Relaxed structures: P-3m1 MgO2H2(0001) on I-42d CuInS2(101)

8 cells of MgO2H2(0001) on 2 of CuInS2(101), with [1-100] along [010]; the film is strained by +1.7% and −0.7% in the plane and +0.1% along its normal. The learned potential PET-MAD placed the film on the substrate, for up to three pairs of terminations. DFT then relaxed up to 6 Å on each side of the interface, with the rest of the substrate held and the rest of the film rigid, and the same atoms of each slab alone.

The interface (20 Cu, 64 H, 20 In, 32 Mg, 64 O and 40 S atoms), relaxed in r2SCAN+rVV10:
240
Lattice="5.4971 0 0 0 12.3887 0 0 0 57.6" pbc="T T F"
S 1.353 5.666 7.013
S 4.101 11.86 7.013
S 4.359 3.288 8.214
S 1.611 9.483 8.214
In 3.139 1.217 8.298
In 0.39 7.411 8.298
In 2.766 5.019 8.878
In 0.017 11.214 8.878
S 1.266 0.827 9.796
S 4.014 7.021 9.796
Cu 5.394 2.672 10.153
Cu 2.646 8.867 10.153
S 1.237 4.461 10.797
S 3.985 10.655 10.797
Cu 2.767 0.115 11.4
Cu 0.018 6.309 11.4
S 4.109 1.922 11.909
S 1.361 8.117 11.909
In 2.748 3.852 12.657
In 0 10.046 12.657
S 4.282 5.705 13.273
S 1.534 11.899 13.273
In 0 1.364 13.889
In 2.748 7.559 13.889
S 1.374 3.289 14.648
S 4.123 9.483 14.648
Cu 0 5.071 15.12
Cu 2.748 11.266 15.12
S 3.963 0.73 15.736
S 1.215 6.925 15.736
Cu 2.748 2.584 16.352
Cu 0 8.778 16.352
S 4.123 4.367 16.825
S 1.374 10.561 16.825
In 0 0.097 17.584
In 2.748 6.291 17.584
S 1.534 1.95 18.199
S 4.282 8.144 18.199
In 0 3.803 18.815
In 2.748 9.998 18.815
S 1.374 5.728 19.574
S 4.123 11.922 19.574
Cu 2.748 1.316 20.047
Cu 0 7.51 20.047
S 3.963 3.17 20.663
S 1.215 9.364 20.663
Cu 2.748 5.023 21.278
Cu 0 11.217 21.278
S 1.374 0.611 21.751
S 4.123 6.806 21.751
In 0 2.536 22.51
In 2.748 8.73 22.51
S 1.534 4.389 23.126
S 4.282 10.584 23.126
In 2.748 0.048 23.742
In 0 6.243 23.742
S 4.123 1.972 24.5
S 1.374 8.167 24.5
Cu 2.748 3.755 24.973
Cu 0 9.95 24.973
S 3.963 5.609 25.589
S 1.215 11.803 25.589
Cu 0.005 1.275 26.203
Cu 2.755 7.471 26.202
S 1.387 3.047 26.677
S 4.135 9.244 26.677
In 5.494 4.949 27.431
In 2.741 11.143 27.435
S 4.231 0.664 28.022
S 1.482 6.862 28.02
In 2.65 2.473 28.764
In 5.391 8.664 28.765
S 4.019 4.501 29.415
S 1.272 10.686 29.421
Cu 0.31 0.42 29.548
Cu 3.055 6.624 29.551
Cu 0.008 3.234 30.296
Cu 2.747 9.401 30.301
S 1.487 1.791 30.8
S 4.243 7.981 30.809
H 2.833 1.072 32.826
H 0.144 2.528 32.824
H 2.79 4.072 32.789
H 0.042 5.744 32.782
H 2.827 7.216 32.805
H 0.062 8.765 32.814
H 2.869 10.366 32.793
H 0.108 11.887 32.797
O 2.838 4.123 33.744
O 0.092 5.689 33.736
O 2.855 10.33 33.75
O 2.858 1.038 33.782
O 0.099 2.581 33.778
O 2.844 7.228 33.761
O 0.108 8.784 33.769
O 0.105 11.882 33.754
Mg 4.675 1.036 34.799
Mg 1.927 2.583 34.811
Mg 4.667 4.136 34.762
Mg 1.917 5.68 34.767
Mg 4.672 7.233 34.79
Mg 1.925 8.779 34.779
Mg 4.68 10.329 34.785
Mg 1.929 11.879 34.785
O 1.004 1.03 35.839
O 3.754 2.593 35.833
O 0.995 4.143 35.816
O 3.745 5.677 35.81
O 1.001 7.227 35.822
O 3.748 8.782 35.821
O 1.01 10.33 35.821
O 3.757 11.872 35.828
H 1.019 1.002 36.8
H 3.801 2.614 36.792
H 0.977 4.181 36.776
H 3.741 5.637 36.771
H 1.035 7.226 36.782
H 3.754 8.785 36.783
H 1.023 10.329 36.782
H 3.754 11.876 36.789
H 2.84 1.06 37.405
H 0.113 2.577 37.405
H 2.8 4.107 37.406
H 0.06 5.714 37.406
H 2.848 7.219 37.405
H 0.082 8.773 37.404
H 2.831 10.328 37.405
H 0.069 11.864 37.405
O 2.839 1.036 38.366
O 0.09 2.585 38.366
O 2.839 4.133 38.366
O 0.09 5.682 38.366
O 2.839 7.23 38.366
O 0.09 8.779 38.366
O 2.839 10.328 38.366
O 0.09 11.876 38.366
Mg 4.666 1.036 39.401
Mg 1.917 2.584 39.401
Mg 4.666 4.133 39.401
Mg 1.917 5.681 39.401
Mg 4.666 7.23 39.401
Mg 1.917 8.779 39.401
Mg 4.666 10.327 39.401
Mg 1.917 11.876 39.401
O 0.997 1.035 40.436
O 3.746 2.584 40.436
O 0.997 4.132 40.436
O 3.746 5.681 40.436
O 0.997 7.229 40.436
O 3.746 8.778 40.436
O 0.997 10.327 40.436
O 3.746 11.875 40.436
H 1.007 1.034 41.401
H 3.756 2.582 41.401
H 1.007 4.131 41.401
H 3.756 5.679 41.401
H 1.007 7.228 41.401
H 3.756 8.777 41.401
H 1.007 10.325 41.401
H 3.756 11.874 41.401
H 2.826 1.035 41.977
H 0.077 2.584 41.977
H 2.826 4.132 41.977
H 0.077 5.681 41.977
H 2.826 7.229 41.977
H 0.077 8.778 41.977
H 2.826 10.327 41.977
H 0.077 11.875 41.977
O 2.839 1.036 42.942
O 0.09 2.585 42.942
O 2.839 4.133 42.942
O 0.09 5.682 42.942
O 2.839 7.23 42.942
O 0.09 8.779 42.942
O 2.839 10.328 42.942
O 0.09 11.876 42.942
Mg 4.666 1.036 43.977
Mg 1.917 2.584 43.977
Mg 4.666 4.133 43.977
Mg 1.917 5.681 43.977
Mg 4.666 7.23 43.977
Mg 1.917 8.779 43.977
Mg 4.666 10.327 43.977
Mg 1.917 11.876 43.977
O 0.997 1.035 45.013
O 3.746 2.584 45.013
O 0.997 4.132 45.013
O 3.746 5.681 45.013
O 0.997 7.229 45.013
O 3.746 8.778 45.013
O 0.997 10.327 45.013
O 3.746 11.875 45.013
H 1.007 1.034 45.978
H 3.756 2.582 45.978
H 1.007 4.131 45.978
H 3.756 5.679 45.978
H 1.007 7.228 45.978
H 3.756 8.777 45.978
H 1.007 10.325 45.978
H 3.756 11.874 45.978
H 2.822 1.035 46.602
H 0.073 2.583 46.602
H 2.822 4.132 46.602
H 0.073 5.681 46.602
H 2.822 7.229 46.602
H 0.073 8.778 46.602
H 2.822 10.326 46.602
H 0.073 11.875 46.602
O 2.834 1.036 47.561
O 0.085 2.585 47.561
O 2.834 4.134 47.561
O 0.085 5.682 47.561
O 2.834 7.231 47.561
O 0.085 8.779 47.561
O 2.834 10.328 47.561
O 0.085 11.877 47.561
Mg 4.66 1.037 48.604
Mg 1.912 2.585 48.604
Mg 4.66 4.134 48.604
Mg 1.912 5.683 48.604
Mg 4.66 7.231 48.604
Mg 1.912 8.78 48.604
Mg 4.66 10.328 48.604
Mg 1.912 11.877 48.604
O 0.987 1.036 49.624
O 3.736 2.585 49.624
O 0.987 4.134 49.624
O 3.736 5.682 49.624
O 0.987 7.231 49.624
O 3.736 8.78 49.624
O 0.987 10.328 49.624
O 3.736 11.877 49.624
H 0.996 1.029 50.579
H 3.745 2.577 50.579
H 0.996 4.126 50.579
H 3.745 5.675 50.579
H 0.996 7.223 50.579
H 3.745 8.772 50.579
H 0.996 10.32 50.579
H 3.745 11.869 50.579

The strained slab of P-3m1 MgO2H2(0001) alone (64 H, 32 Mg and 64 O atoms), relaxed in r2SCAN+rVV10:
160
Lattice="5.4971 0 0 0 12.3887 0 0 0 32" pbc="T T F"
H 2.83 1.033 7.107
H 0.081 2.582 7.107
H 2.83 4.13 7.107
H 0.081 5.679 7.107
H 2.83 7.227 7.107
H 0.081 8.776 7.107
H 2.83 10.324 7.107
H 0.081 11.873 7.107
O 2.844 1.035 8.063
O 0.096 2.584 8.063
O 2.844 4.132 8.063
O 0.096 5.681 8.063
O 2.844 7.229 8.063
O 0.096 8.778 8.063
O 2.844 10.327 8.063
O 0.096 11.875 8.063
Mg 4.668 1.035 9.091
Mg 1.92 2.584 9.091
Mg 4.668 4.132 9.091
Mg 1.92 5.681 9.091
Mg 4.668 7.23 9.091
Mg 1.92 8.778 9.091
Mg 4.668 10.327 9.091
Mg 1.92 11.875 9.091
O 0.998 1.035 10.13
O 3.746 2.584 10.13
O 0.998 4.132 10.13
O 3.746 5.681 10.13
O 0.998 7.23 10.13
O 3.746 8.778 10.13
O 0.998 10.327 10.13
O 3.746 11.875 10.13
H 1.009 1.035 11.091
H 3.757 2.583 11.091
H 1.009 4.132 11.091
H 3.757 5.681 11.091
H 1.009 7.229 11.091
H 3.757 8.778 11.091
H 1.009 10.326 11.091
H 3.757 11.875 11.091
H 2.824 1.034 11.714
H 0.076 2.583 11.714
H 2.824 4.131 11.714
H 0.076 5.68 11.714
H 2.824 7.229 11.714
H 0.076 8.777 11.714
H 2.824 10.326 11.714
H 0.076 11.874 11.714
O 2.834 1.035 12.675
O 0.086 2.583 12.675
O 2.834 4.132 12.675
O 0.086 5.681 12.675
O 2.834 7.229 12.675
O 0.086 8.778 12.675
O 2.834 10.326 12.675
O 0.086 11.875 12.675
Mg 4.662 1.034 13.71
Mg 1.913 2.583 13.71
Mg 4.662 4.132 13.71
Mg 1.913 5.68 13.71
Mg 4.662 7.229 13.71
Mg 1.913 8.777 13.71
Mg 4.662 10.326 13.71
Mg 1.913 11.874 13.71
O 0.993 1.034 14.745
O 3.741 2.582 14.745
O 0.993 4.131 14.745
O 3.741 5.68 14.745
O 0.993 7.228 14.745
O 3.741 8.777 14.745
O 0.993 10.325 14.745
O 3.741 11.874 14.745
H 1.003 1.032 15.71
H 3.751 2.581 15.71
H 1.003 4.13 15.71
H 3.751 5.678 15.71
H 1.003 7.227 15.71
H 3.751 8.775 15.71
H 1.003 10.324 15.71
H 3.751 11.873 15.71
H 2.821 1.034 16.287
H 0.073 2.583 16.287
H 2.821 4.131 16.287
H 0.073 5.68 16.287
H 2.821 7.228 16.287
H 0.073 8.777 16.287
H 2.821 10.325 16.287
H 0.073 11.874 16.287
O 2.834 1.035 17.252
O 0.086 2.583 17.252
O 2.834 4.132 17.252
O 0.086 5.681 17.252
O 2.834 7.229 17.252
O 0.086 8.778 17.252
O 2.834 10.326 17.252
O 0.086 11.875 17.252
Mg 4.662 1.034 18.287
Mg 1.913 2.583 18.287
Mg 4.662 4.132 18.287
Mg 1.913 5.68 18.287
Mg 4.662 7.229 18.287
Mg 1.913 8.777 18.287
Mg 4.662 10.326 18.287
Mg 1.913 11.874 18.287
O 0.993 1.034 19.322
O 3.741 2.582 19.322
O 0.993 4.131 19.322
O 3.741 5.68 19.322
O 0.993 7.228 19.322
O 3.741 8.777 19.322
O 0.993 10.325 19.322
O 3.741 11.874 19.322
H 1.003 1.032 20.287
H 3.751 2.581 20.287
H 1.003 4.13 20.287
H 3.751 5.678 20.287
H 1.003 7.227 20.287
H 3.751 8.775 20.287
H 1.003 10.324 20.287
H 3.751 11.873 20.287
H 2.817 1.034 20.911
H 0.069 2.582 20.911
H 2.817 4.131 20.911
H 0.069 5.679 20.911
H 2.817 7.228 20.911
H 0.069 8.777 20.911
H 2.817 10.325 20.911
H 0.069 11.874 20.911
O 2.829 1.035 21.87
O 0.081 2.584 21.87
O 2.829 4.132 21.87
O 0.081 5.681 21.87
O 2.829 7.229 21.87
O 0.081 8.778 21.87
O 2.829 10.327 21.87
O 0.081 11.875 21.87
Mg 4.656 1.036 22.913
Mg 1.907 2.584 22.913
Mg 4.656 4.133 22.913
Mg 1.907 5.681 22.913
Mg 4.656 7.23 22.913
Mg 1.907 8.778 22.913
Mg 4.656 10.327 22.913
Mg 1.907 11.876 22.913
O 0.983 1.035 23.933
O 3.731 2.584 23.933
O 0.983 4.133 23.933
O 3.731 5.681 23.933
O 0.983 7.23 23.933
O 3.731 8.778 23.933
O 0.983 10.327 23.933
O 3.731 11.875 23.933
H 0.992 1.028 24.888
H 3.74 2.576 24.888
H 0.992 4.125 24.888
H 3.74 5.673 24.888
H 0.992 7.222 24.888
H 3.74 8.771 24.888
H 0.992 10.319 24.888
H 3.74 11.868 24.888

The interface (20 Cu, 64 H, 20 In, 32 Mg, 64 O and 40 S atoms), relaxed in r2SCAN+rVV10:
240
Lattice="5.4971 0 0 0 12.3887 0 0 0 57.6" pbc="T T F"
S 1.465 2.058 7.067
S 4.213 8.253 7.067
Cu 5.491 0.662 7.704
Cu 2.743 6.857 7.704
Cu 0.31 3.42 8.355
Cu 3.058 9.614 8.355
S 1.242 5.568 8.534
S 3.99 11.762 8.534
In 2.645 1.441 9.115
In 5.393 7.635 9.115
S 4.224 3.237 9.899
S 1.476 9.432 9.899
In 2.75 5.154 10.483
In 0.001 11.348 10.483
S 1.394 0.859 11.222
S 4.143 7.053 11.222
Cu 0.013 2.629 11.705
Cu 2.761 8.823 11.705
S 1.215 4.486 12.317
S 3.963 10.68 12.317
Cu 2.748 0.145 12.933
Cu 0 6.339 12.933
S 4.123 1.927 13.405
S 1.374 8.122 13.405
In 2.748 3.852 14.164
In 0 10.046 14.164
S 4.282 5.705 14.78
S 1.534 11.899 14.78
In 0 1.364 15.396
In 2.748 7.559 15.396
S 1.374 3.289 16.155
S 4.123 9.483 16.155
Cu 0 5.071 16.627
Cu 2.748 11.266 16.627
S 3.963 0.73 17.243
S 1.215 6.925 17.243
Cu 2.748 2.584 17.859
Cu 0 8.778 17.859
S 4.123 4.367 18.332
S 1.374 10.561 18.332
In 0 0.097 19.09
In 2.748 6.291 19.09
S 1.534 1.95 19.706
S 4.282 8.144 19.706
In 0 3.803 20.322
In 2.748 9.998 20.322
S 1.374 5.728 21.081
S 4.123 11.922 21.081
Cu 2.748 1.316 21.554
Cu 0 7.51 21.554
S 3.963 3.17 22.169
S 1.215 9.364 22.169
Cu 2.748 5.023 22.785
Cu 0 11.217 22.785
S 1.374 0.611 23.258
S 4.123 6.806 23.258
In 0 2.536 24.017
In 2.748 8.73 24.017
S 1.534 4.389 24.633
S 4.282 10.584 24.633
In 2.748 0.048 25.248
In 0 6.243 25.248
S 4.117 1.971 26.007
S 1.365 8.168 26.008
Cu 2.747 3.769 26.501
Cu 5.485 9.962 26.508
S 3.983 5.618 27.098
S 1.232 11.81 27.095
Cu 5.414 1.201 27.762
Cu 2.663 7.397 27.759
S 1.274 3.055 28.117
S 4.018 9.248 28.129
In 0.036 5.077 28.997
In 2.776 11.273 29
In 3.123 2.671 29.646
S 4.366 0.609 29.706
S 1.629 6.799 29.708
In 0.369 8.848 29.662
S 1.32 10.671 30.841
S 4.129 4.439 30.862
H 0.016 6.445 32.75
H 5.466 0.31 32.759
H 2.807 1.821 32.753
H 5.426 3.469 32.777
H 2.722 5.083 32.781
H 2.654 8.121 32.757
H 0.053 9.793 32.794
H 2.773 11.088 32.8
O 0.008 0.337 33.716
O 2.767 1.893 33.706
O 0.008 3.441 33.73
O 2.745 5.006 33.734
O 0.007 6.53 33.703
O 2.739 8.097 33.71
O 0.011 9.648 33.737
O 2.776 11.182 33.752
Mg 1.836 0.343 34.735
Mg 4.588 1.893 34.75
Mg 1.828 3.448 34.727
Mg 4.574 8.088 34.704
Mg 4.577 4.99 34.759
Mg 1.826 6.544 34.757
Mg 1.837 9.64 34.779
Mg 4.587 11.189 34.781
O 3.661 0.352 35.793
O 0.919 1.893 35.774
O 3.649 3.44 35.782
O 0.906 4.993 35.794
O 3.66 6.553 35.778
O 0.896 8.087 35.778
O 3.667 9.624 35.797
O 0.917 11.195 35.805
H 0.94 1.89 36.734
H 3.636 3.448 36.743
H 3.692 6.618 36.736
H 0.836 8.07 36.737
H 3.639 0.349 36.754
H 0.949 4.955 36.754
H 3.719 9.556 36.754
H 0.962 11.249 36.764
H 5.46 0.36 37.366
H 2.741 1.901 37.365
H 5.47 3.436 37.365
H 2.765 5.034 37.366
H 5.495 6.486 37.367
H 2.672 8.097 37.368
H 0.023 9.687 37.366
H 2.772 11.136 37.367
O 5.496 0.347 38.326
O 2.747 1.896 38.326
O 5.496 3.445 38.326
O 2.747 4.993 38.326
O 5.496 6.542 38.326
O 2.747 8.09 38.326
O 5.496 9.639 38.326
O 2.747 11.188 38.326
Mg 1.826 0.347 39.361
Mg 4.574 1.896 39.361
Mg 1.826 3.444 39.361
Mg 4.574 4.993 39.361
Mg 1.826 6.541 39.361
Mg 4.574 8.09 39.361
Mg 1.826 9.639 39.361
Mg 4.574 11.187 39.361
O 3.654 0.346 40.397
O 0.906 1.895 40.397
O 3.654 3.444 40.397
O 0.906 4.992 40.397
O 3.654 6.541 40.397
O 0.906 8.089 40.397
O 3.654 9.638 40.397
O 0.906 11.187 40.397
H 3.664 0.345 41.362
H 0.916 1.894 41.362
H 3.664 3.442 41.362
H 0.916 4.991 41.362
H 3.664 6.539 41.362
H 0.916 8.088 41.362
H 3.664 9.636 41.362
H 0.916 11.185 41.362
H 5.483 0.346 41.938
H 2.734 1.895 41.938
H 5.483 3.444 41.938
H 2.734 4.992 41.938
H 5.483 6.541 41.938
H 2.734 8.089 41.938
H 5.483 9.638 41.938
H 2.734 11.187 41.938
O 5.496 0.347 42.903
O 2.747 1.896 42.903
O 5.496 3.445 42.903
O 2.747 4.993 42.903
O 5.496 6.542 42.903
O 2.747 8.09 42.903
O 5.496 9.639 42.903
O 2.747 11.188 42.903
Mg 1.826 0.347 43.938
Mg 4.574 1.896 43.938
Mg 1.826 3.444 43.938
Mg 4.574 4.993 43.938
Mg 1.826 6.541 43.938
Mg 4.574 8.09 43.938
Mg 1.826 9.639 43.938
Mg 4.574 11.187 43.938
O 3.654 0.346 44.973
O 0.906 1.895 44.973
O 3.654 3.444 44.973
O 0.906 4.992 44.973
O 3.654 6.541 44.973
O 0.906 8.089 44.973
O 3.654 9.638 44.973
O 0.906 11.187 44.973
H 3.664 0.345 45.938
H 0.916 1.894 45.938
H 3.664 3.442 45.938
H 0.916 4.991 45.938
H 3.664 6.539 45.938
H 0.916 8.088 45.938
H 3.664 9.636 45.938
H 0.916 11.185 45.938
H 5.479 0.346 46.563
H 2.73 1.895 46.563
H 5.479 3.443 46.563
H 2.73 4.992 46.563
H 5.479 6.541 46.563
H 2.73 8.089 46.563
H 5.479 9.638 46.563
H 2.73 11.186 46.563
O 5.491 0.348 47.521
O 2.742 1.896 47.521
O 5.491 3.445 47.521
O 2.742 4.994 47.521
O 5.491 6.542 47.521
O 2.742 8.091 47.521
O 5.491 9.639 47.521
O 2.742 11.188 47.521
Mg 1.82 0.348 48.564
Mg 4.569 1.897 48.564
Mg 1.82 3.445 48.564
Mg 4.569 4.994 48.564
Mg 1.82 6.542 48.564
Mg 4.569 8.091 48.564
Mg 1.82 9.64 48.564
Mg 4.569 11.188 48.564
O 3.644 0.348 49.584
O 0.896 1.897 49.584
O 3.644 3.445 49.584
O 0.896 4.994 49.584
O 3.644 6.542 49.584
O 0.896 8.091 49.584
O 3.644 9.639 49.584
O 0.896 11.188 49.584
H 3.653 0.34 50.539
H 0.905 1.889 50.539
H 3.653 3.437 50.539
H 0.905 4.986 50.539
H 3.653 6.535 50.539
H 0.905 8.083 50.539
H 3.653 9.632 50.539
H 0.905 11.18 50.539
